Relaxed structures: Amm2 BaTiO3(010) on Pm-3m BaSnO3(110)

1 cell of BaTiO3(010) on 1 of BaSnO3(110), with [100] along [001]; the film is strained by +3.8% and +2.6% in the plane and −0.9% along its normal. The learned potential PET-MAD placed the film on the substrate, for up to three pairs of terminations. DFT then relaxed up to 6 Å on each side of the interface, with the rest of the substrate held and the rest of the film rigid, and the same atoms of each slab alone.

The interface (14 Ba, 42 O, 7 Sn and 7 Ti atoms), relaxed in r2SCAN+rVV10:
70
Lattice="4.1233 0 0 0 5.8312 0 0 0 53.76" pbc="T T F"
O 2.063 4.471 7.157
Ba 0.001 5.684 8.165
O 0.001 2.621 8.309
Sn 2.063 2.974 8.406
O 2.062 1.304 9.604
O 2.058 4.23 9.977
O 4.123 0.017 11.236
Sn 2.061 5.826 11.24
Ba 4.121 2.889 11.286
O 2.062 1.458 12.709
O 2.062 4.373 12.709
Ba 0 0 14.167
O 0 2.916 14.167
Sn 2.062 2.916 14.167
O 2.062 1.458 15.624
O 2.062 4.373 15.624
O 0 0 17.082
Sn 2.062 0 17.082
Ba 0 2.916 17.082
O 2.062 1.458 18.54
O 2.062 4.373 18.54
Ba 0 0 19.998
O 0 2.916 19.998
Sn 2.062 2.916 19.998
O 2.062 1.458 21.456
O 2.062 4.373 21.456
Ba 4.122 2.912 22.909
O 0.001 5.829 22.907
Sn 2.062 5.83 22.911
O 2.058 1.456 24.369
O 2.06 4.367 24.361
Sn 2.059 2.914 25.826
O 4.118 2.889 25.83
Ba 0.014 5.813 25.821
O 2.042 1.384 27.268
O 2.031 4.385 27.277
Ti 2.195 0.053 28.651
Ba 0.04 2.929 28.677
O 4.018 5.801 28.666
O 2.023 1.359 30.035
O 2.035 4.283 30.075
Ti 2.18 3.002 31.45
Ba 0.051 0.016 31.454
O 4.02 2.857 31.452
O 2.026 4.251 32.83
O 2.033 1.349 32.879
Ti 2.176 0.097 34.253
Ba 0.043 2.92 34.252
O 4.026 5.753 34.251
O 2.035 1.312 35.641
O 2.034 4.229 35.67
Ba 0.043 0.005 37.062
O 4.026 2.837 37.061
Ti 2.176 3.013 37.063
O 2.034 1.313 38.479
O 2.035 4.227 38.451
Ti 2.176 0.097 39.872
Ba 0.043 2.92 39.871
O 4.026 5.753 39.87
O 2.035 1.312 41.261
O 2.034 4.229 41.289
Ba 0.048 5.798 42.639
O 4.024 2.845 42.703
Ti 2.186 2.991 42.707
O 2.038 1.325 43.953
O 2.017 4.145 44.163
Ti 2.156 0.207 45.375
O 4.032 5.666 45.433
Ba 0.042 2.859 45.572
O 2.036 1.431 46.599

The strained slab of Amm2 BaTiO3(010) alone (7 Ba, 21 O and 7 Ti atoms), relaxed in r2SCAN+rVV10:
35
Lattice="4.1233 0 0 0 5.8312 0 0 0 33.6" pbc="T T F"
O 2.034 1.366 7.277
Ba 0.024 2.792 8.29
Ti 2.146 0.147 8.508
O 4.031 5.63 8.463
O 2.013 4.082 9.67
O 2.037 1.267 9.93
O 4.02 2.803 11.152
Ti 2.182 2.95 11.151
Ba 0.037 5.756 11.229
O 2.026 4.231 12.515
O 2.03 1.314 12.647
Ti 2.172 0.051 13.992
Ba 0.039 2.874 13.991
O 4.022 5.707 13.99
O 2.032 1.266 15.381
O 2.03 4.183 15.409
O 4.022 2.792 16.8
Ti 2.172 2.967 16.802
Ba 0.039 5.79 16.801
O 2.03 1.267 18.219
O 2.032 4.181 18.19
Ti 2.172 0.051 19.612
Ba 0.039 2.874 19.611
O 4.022 5.707 19.61
O 2.032 1.266 21
O 2.03 4.183 21.029
O 4.02 2.799 22.442
Ti 2.182 2.945 22.446
Ba 0.044 5.753 22.378
O 2.034 1.28 23.692
O 2.013 4.099 23.902
Ti 2.153 0.162 25.114
O 4.029 5.62 25.172
Ba 0.038 2.813 25.312
O 2.032 1.385 26.338
